Relaxed structures from a DFT study of the etch step (*N)3Si(NH2) + HF(g) + H2O(g) → (*N)3SiF + H2O(g) + NH3(g) (HF replacing NH2, with H2O as the proton's relay) on β-Si3N4(10-10) with 4.5 NH2 and 4.5 NH per nm²

They can include metastable forms, forms that only their symmetry keeps from distorting, and reference structures, such as a clean host or a free molecule. Many lattices were held, and may come from another functional. Learned potentials proposed many of the starting structures, and made any amorphous part.

A slab (1 F, 33 H, 54 N, 1 O and 36 Si atoms), relaxed in r2SCAN+rVV10 with the first 48 atoms held:
125
Lattice="11.5584 0 0 -1.5723 11.451 0 0 0 25" pbc="T T F"
H 10.957 0.417 6
H 8.768 2.325 6
H 6.58 4.234 6
H 4.391 6.142 6
H 2.203 8.051 6
H 0.014 9.96 6
H 4.838 0.961 7.159
H 2.649 2.869 7.159
H 0.461 4.778 7.159
H 9.831 6.686 7.159
H 7.642 8.595 7.159
H 5.454 10.504 7.159
Si 10.872 0.317 7.477
Si 8.683 2.225 7.477
Si 6.495 4.134 7.477
Si 4.306 6.042 7.477
Si 2.118 7.951 7.477
Si -0.071 9.859 7.477
N 5.232 0.477 7.955
N 9.247 0.663 7.975
N 3.044 2.386 7.955
N 7.058 2.571 7.975
N 0.855 4.294 7.955
N 4.87 4.48 7.975
N 10.225 6.203 7.955
N 2.681 6.388 7.975
N 8.037 8.111 7.955
N 0.493 8.297 7.975
N 5.848 10.02 7.955
N 9.863 10.205 7.975
N 0.355 1.511 8.179
N 9.725 3.42 8.179
N 7.536 5.328 8.179
N 5.348 7.237 8.179
N 3.159 9.145 8.179
N 0.971 11.054 8.179
Si 1.998 1.187 8.629
Si -0.191 3.095 8.629
Si 9.18 5.003 8.629
Si 6.991 6.912 8.629
Si 4.803 8.82 8.629
Si 2.614 10.729 8.629
Si 6.138 1.516 8.997
Si 3.95 3.425 8.997
Si 1.761 5.333 8.997
Si -0.427 7.242 8.997
Si 8.943 9.15 8.997
Si 6.754 11.059 8.997
N 7.25 0.598 9.949
N 5.064 2.511 9.948
N 2.879 4.419 9.945
N 0.692 6.328 9.932
N 10.048 8.225 9.945
N 7.867 10.14 9.952
N 2.127 1.269 10.358
N -0.06 3.192 10.361
N 9.316 5.107 10.357
N 7.098 6.987 10.351
N 4.915 8.894 10.357
N 2.734 10.808 10.358
Si 3.233 0.337 11.311
Si 1.047 2.25 11.301
Si 10.417 4.179 11.314
Si 8.224 6.075 11.302
Si 6.034 7.971 11.308
Si 3.844 9.877 11.31
Si 0.82 6.457 11.649
Si 7.369 0.713 11.678
Si 5.177 2.623 11.675
Si 3 4.548 11.67
Si 10.166 8.349 11.671
Si 7.983 10.26 11.683
N 2.448 6.121 12.14
N 0.25 8.023 12.103
N 9.001 0.387 12.164
N 6.805 2.285 12.16
N 4.621 4.193 12.174
N 9.617 9.922 12.169
N 0.15 1.209 12.349
N 4.127 1.416 12.317
N 9.511 3.125 12.345
N 1.952 3.328 12.311
N 7.325 5.029 12.347
N -0.173 5.205 12.336
N 9.149 7.123 12.281
N 6.935 9.05 12.292
N 4.739 10.96 12.304
N 5.146 6.935 12.378
N 2.943 8.84 12.364
N 0.765 10.749 12.371
Si 10.084 1.558 12.848
Si 7.886 3.461 12.835
H 0.462 4.567 12.83
Si 5.704 5.366 12.847
Si 1.318 9.17 12.837
Si -0.863 11.092 12.844
Si 3.52 7.288 12.878
H 4.548 0.921 13.096
H 2.379 2.833 13.087
H 5.042 10.549 13.179
H 9.037 7.013 13.283
H 7.078 8.758 13.25
H -0.436 6.008 13.96
N 7.841 3.194 14.541
N 1.185 8.872 14.542
N 10.073 1.341 14.559
N 5.621 5.222 14.563
N 3.511 7.21 14.589
N -0.886 10.874 14.562
H 0.065 7.239 14.806
H 6.918 3.046 14.922
O -0.444 6.398 14.872
H 4.255 6.616 14.95
H 0.414 9.409 14.944
H 9.199 1.684 14.954
H 10.83 1.83 15.026
H 5.098 4.469 14.982
H 2.633 6.999 15.045
H 9.749 11.047 14.954
H 1.339 0.029 15.051
H 8.302 3.918 15.088
H 6.452 5.445 15.097
H 2.037 9.007 15.074
H 9.711 6.353 15.2
F 8.722 6.218 15.271

A slab (1 F, 33 H, 54 N, 1 O and 36 Si atoms), relaxed in r2SCAN+rVV10 with the first 48 atoms held:
125
Lattice="11.5584 0 0 -1.5723 11.451 0 0 0 25" pbc="T T F"
H 10.957 0.417 6
H 8.768 2.325 6
H 6.58 4.234 6
H 4.391 6.142 6
H 2.203 8.051 6
H 0.014 9.96 6
H 4.838 0.961 7.159
H 2.649 2.869 7.159
H 0.461 4.778 7.159
H 9.831 6.686 7.159
H 7.642 8.595 7.159
H 5.454 10.504 7.159
Si 10.872 0.317 7.477
Si 8.683 2.225 7.477
Si 6.495 4.134 7.477
Si 4.306 6.042 7.477
Si 2.118 7.951 7.477
Si -0.071 9.859 7.477
N 5.232 0.477 7.955
N 9.247 0.663 7.975
N 3.044 2.386 7.955
N 7.058 2.571 7.975
N 0.855 4.294 7.955
N 4.87 4.48 7.975
N 10.225 6.203 7.955
N 2.681 6.388 7.975
N 8.037 8.111 7.955
N 0.493 8.297 7.975
N 5.848 10.02 7.955
N 9.863 10.205 7.975
N 0.355 1.511 8.179
N 9.725 3.42 8.179
N 7.536 5.328 8.179
N 5.348 7.237 8.179
N 3.159 9.145 8.179
N 0.971 11.054 8.179
Si 1.998 1.187 8.629
Si -0.191 3.095 8.629
Si 9.18 5.003 8.629
Si 6.991 6.912 8.629
Si 4.803 8.82 8.629
Si 2.614 10.729 8.629
Si 6.138 1.516 8.997
Si 3.95 3.425 8.997
Si 1.761 5.333 8.997
Si -0.427 7.242 8.997
Si 8.943 9.15 8.997
Si 6.754 11.059 8.997
N 7.263 0.597 9.935
N 5.06 2.494 9.935
N 2.877 4.409 9.943
N 7.872 10.136 9.947
N 0.696 6.324 9.952
N 10.065 8.232 9.952
N 2.091 1.296 10.354
N -0.101 3.201 10.358
N 9.27 5.106 10.36
N 7.086 7.01 10.361
N 4.907 8.924 10.36
N 2.712 10.834 10.36
Si 3.207 0.37 11.299
Si 1.026 2.282 11.308
Si 10.395 4.187 11.315
Si 8.209 6.09 11.318
Si 6.025 7.996 11.314
Si 3.846 9.91 11.306
Si 5.186 2.638 11.65
Si 7.381 0.724 11.661
Si 2.998 4.543 11.666
Si 0.817 6.458 11.683
Si 10.183 8.367 11.683
Si 7.989 10.28 11.673
N 9.01 0.406 12.141
N 6.82 2.303 12.103
N 4.641 4.206 12.114
N 2.46 6.115 12.156
N 0.265 8.035 12.173
N 9.62 9.942 12.162
N 4.161 1.41 12.287
N 1.967 3.326 12.291
N -0.226 5.242 12.296
N 9.136 7.154 12.296
N 6.922 9.089 12.288
N 4.716 11.009 12.337
N 0.125 1.253 12.371
N 9.49 3.169 12.394
N 7.313 5.069 12.409
N 5.133 6.969 12.391
N 2.936 8.875 12.356
N 0.738 10.798 12.365
H 5.538 0.159 12.717
Si 5.662 5.386 12.849
Si 10.058 1.588 12.86
Si 7.847 3.473 12.85
Si 3.491 7.317 12.858
Si 1.318 9.24 12.856
Si -0.886 11.132 12.85
H 3.813 1.595 13.221
H 1.572 3.522 13.202
H -0.632 5.437 13.202
H 8.754 7.331 13.216
H 6.567 9.241 13.223
H 4.145 10.624 14.309
N 7.668 3.133 14.525
N 5.351 5.181 14.535
N 10.005 1.34 14.569
N 3.291 7.253 14.573
N 1.355 9.269 14.589
N -0.934 10.918 14.566
H 6.801 2.698 14.826
H 5.217 4.226 14.843
H 9.109 1.646 14.944
H 3.68 6.388 14.943
H 9.692 11.096 14.935
H 1.656 8.377 14.979
H 0.459 9.565 14.976
H 2.737 10.302 14.953
H 1.28 0.077 15.065
H 10.734 1.834 15.074
H 3.735 8.023 15.066
O 3.605 10.798 15.103
H 5.063 0.779 15.177
F 5.011 1.785 15.173
H 8.006 3.784 15.22
H 5.945 5.665 15.197

A slab (1 F, 33 H, 54 N, 1 O and 36 Si atoms), relaxed in r2SCAN+rVV10 with the first 48 atoms held:
125
Lattice="11.5584 0 0 -1.5723 11.451 0 0 0 25" pbc="T T F"
H 10.957 0.417 6
H 8.768 2.325 6
H 6.58 4.234 6
H 4.391 6.142 6
H 2.203 8.051 6
H 0.014 9.96 6
H 4.838 0.961 7.159
H 2.649 2.869 7.159
H 0.461 4.778 7.159
H 9.831 6.686 7.159
H 7.642 8.595 7.159
H 5.454 10.504 7.159
Si 10.872 0.317 7.477
Si 8.683 2.225 7.477
Si 6.495 4.134 7.477
Si 4.306 6.042 7.477
Si 2.118 7.951 7.477
Si -0.071 9.859 7.477
N 5.232 0.477 7.955
N 9.247 0.663 7.975
N 3.044 2.386 7.955
N 7.058 2.571 7.975
N 0.855 4.294 7.955
N 4.87 4.48 7.975
N 10.225 6.203 7.955
N 2.681 6.388 7.975
N 8.037 8.111 7.955
N 0.493 8.297 7.975
N 5.848 10.02 7.955
N 9.863 10.205 7.975
N 0.355 1.511 8.179
N 9.725 3.42 8.179
N 7.536 5.328 8.179
N 5.348 7.237 8.179
N 3.159 9.145 8.179
N 0.971 11.054 8.179
Si 1.998 1.187 8.629
Si -0.191 3.095 8.629
Si 9.18 5.003 8.629
Si 6.991 6.912 8.629
Si 4.803 8.82 8.629
Si 2.614 10.729 8.629
Si 6.138 1.516 8.997
Si 3.95 3.425 8.997
Si 1.761 5.333 8.997
Si -0.427 7.242 8.997
Si 8.943 9.15 8.997
Si 6.754 11.059 8.997
N 7.251 0.593 9.944
N 5.061 2.507 9.947
N 2.877 4.417 9.941
N 0.687 6.327 9.938
N 10.06 8.239 9.946
N 7.87 10.14 9.947
N 2.12 1.269 10.36
N -0.063 3.188 10.359
N 9.306 5.094 10.358
N 7.114 7.003 10.358
N 4.92 8.911 10.356
N 2.718 10.801 10.357
Si 3.25 0.361 11.314
Si 1.056 2.267 11.306
Si 10.421 4.175 11.311
Si 8.235 6.085 11.311
Si 6.044 7.995 11.31
Si 3.861 9.903 11.31
Si 7.376 0.731 11.67
Si 5.19 2.641 11.675
Si 3.009 4.543 11.663
Si 0.809 6.45 11.657
Si 10.184 8.366 11.672
Si 7.996 10.277 11.674
N 9.019 0.407 12.135
N 6.826 2.309 12.136
N 2.444 6.115 12.125
N 0.271 8.031 12.133
N 4.641 4.226 12.151
N 9.639 9.947 12.157
N 4.135 1.444 12.305
N 1.958 3.341 12.315
N -0.217 5.236 12.316
N 9.166 7.141 12.295
N 6.969 9.058 12.278
N 4.76 10.98 12.277
N 0.16 1.236 12.371
N 9.529 3.141 12.377
N 7.344 5.046 12.374
N 5.138 6.964 12.374
N 2.967 8.869 12.394
N 0.783 10.782 12.4
Si 10.085 1.564 12.846
Si 7.894 3.466 12.843
Si 3.503 7.282 12.828
Si 1.332 9.206 12.831
Si -0.856 11.119 12.846
Si 5.717 5.393 12.861
H 0.254 4.705 13.042
H 2.393 2.84 13.083
H 4.388 1.102 13.229
H 9.494 6.711 13.151
H 7.021 8.842 13.264
H 4.627 10.953 13.281
N 7.814 3.179 14.543
N 3.327 7.01 14.523
N 10.023 1.302 14.556
N 5.686 5.197 14.575
N 1.201 9.085 14.586
N -0.898 10.928 14.575
H 9.099 1.546 14.913
H 6.872 3.21 14.919
H 2.581 6.418 14.852
H 1.16 8.115 14.877
H 0.317 9.543 14.86
H 9.725 11.12 14.931
H 1.302 0.13 15.039
F 5.333 0.651 14.951
H 6.517 5.545 15.038
H 4.871 5.64 14.989
H 10.703 1.85 15.074
H 8.41 3.766 15.117
H 3.579 7.723 15.196
H 2.405 9.619 15.403
H 3.583 11.226 15.383
O 3.272 9.914 15.924
H 3.023 10.007 16.848

A slab (1 F, 28 H, 53 N and 36 Si atoms), relaxed in r2SCAN+rVV10 with the first 48 atoms held:
118
Lattice="11.5584 0 0 -1.5723 11.451 0 0 0 25" pbc="T T F"
H 10.957 0.417 6
H 8.768 2.325 6
H 6.58 4.234 6
H 4.391 6.142 6
H 2.203 8.051 6
H 0.014 9.96 6
H 4.838 0.961 7.159
H 2.649 2.869 7.159
H 0.461 4.778 7.159
H 9.831 6.686 7.159
H 7.642 8.595 7.159
H 5.454 10.504 7.159
Si 10.872 0.317 7.477
Si 8.683 2.225 7.477
Si 6.495 4.134 7.477
Si 4.306 6.042 7.477
Si 2.118 7.951 7.477
Si -0.071 9.859 7.477
N 5.232 0.477 7.955
N 9.247 0.663 7.975
N 3.044 2.386 7.955
N 7.058 2.571 7.975
N 0.855 4.294 7.955
N 4.87 4.48 7.975
N 10.225 6.203 7.955
N 2.681 6.388 7.975
N 8.037 8.111 7.955
N 0.493 8.297 7.975
N 5.848 10.02 7.955
N 9.863 10.205 7.975
N 0.355 1.511 8.179
N 9.725 3.42 8.179
N 7.536 5.328 8.179
N 5.348 7.237 8.179
N 3.159 9.145 8.179
N 0.971 11.054 8.179
Si 1.998 1.187 8.629
Si -0.191 3.095 8.629
Si 9.18 5.003 8.629
Si 6.991 6.912 8.629
Si 4.803 8.82 8.629
Si 2.614 10.729 8.629
Si 6.138 1.516 8.997
Si 3.95 3.425 8.997
Si 1.761 5.333 8.997
Si -0.427 7.242 8.997
Si 8.943 9.15 8.997
Si 6.754 11.059 8.997
N 7.254 0.59 9.944
N 5.065 2.497 9.941
N 2.882 4.413 9.949
N 0.696 6.32 9.949
N 10.063 8.229 9.948
N 7.874 10.138 9.95
N 2.097 1.3 10.353
N -0.098 3.202 10.358
N 9.272 5.111 10.359
N 7.085 7.015 10.358
N 4.905 8.928 10.353
N 2.718 10.845 10.352
Si 3.217 0.372 11.296
Si 1.023 2.272 11.307
Si 10.391 4.18 11.31
Si 8.204 6.088 11.311
Si 6.02 7.999 11.31
Si 3.838 9.913 11.295
Si 7.369 0.715 11.67
Si 5.17 2.618 11.663
Si 2.991 4.541 11.679
Si 0.814 6.434 11.68
Si 10.161 8.358 11.678
Si 7.988 10.271 11.683
N 6.803 2.284 12.136
N 4.628 4.186 12.147
N 8.999 0.396 12.157
N 2.452 6.115 12.173
N 0.241 8.006 12.152
N 9.622 9.934 12.165
N 4.132 1.412 12.309
N 1.95 3.325 12.303
N -0.238 5.229 12.305
N 9.128 7.139 12.313
N 2.911 8.873 12.321
N 6.947 9.05 12.305
N 0.727 10.773 12.323
N 4.758 10.954 12.297
N 0.114 1.233 12.35
N 9.476 3.154 12.369
N 7.294 5.057 12.378
N 5.111 6.962 12.361
Si 1.295 9.219 12.731
Si 7.842 3.473 12.824
Si 5.65 5.395 12.831
Si 10.059 1.579 12.852
Si 3.494 7.334 12.88
Si -0.878 11.133 12.871
H 3.618 1.703 13.132
H 8.617 7.445 13.132
H 1.478 3.582 13.161
H -0.721 5.509 13.15
H 6.488 9.291 13.175
H 4.325 11.165 13.187
F 1.212 9.123 14.349
N 7.701 3.184 14.525
N 5.364 5.294 14.531
N 10.061 1.365 14.562
N 3.453 7.437 14.584
N -0.806 11.084 14.579
H 6.846 2.759 14.851
H 5.34 4.375 14.945
H 9.215 1.72 14.997
H 10.87 1.763 15.026
H 2.703 7.952 15.017
H -0.194 10.402 15.001
H 5.865 5.932 15.136
H 3.706 6.604 15.094
H 9.873 11.166 15.071
H 8.011 3.893 15.177
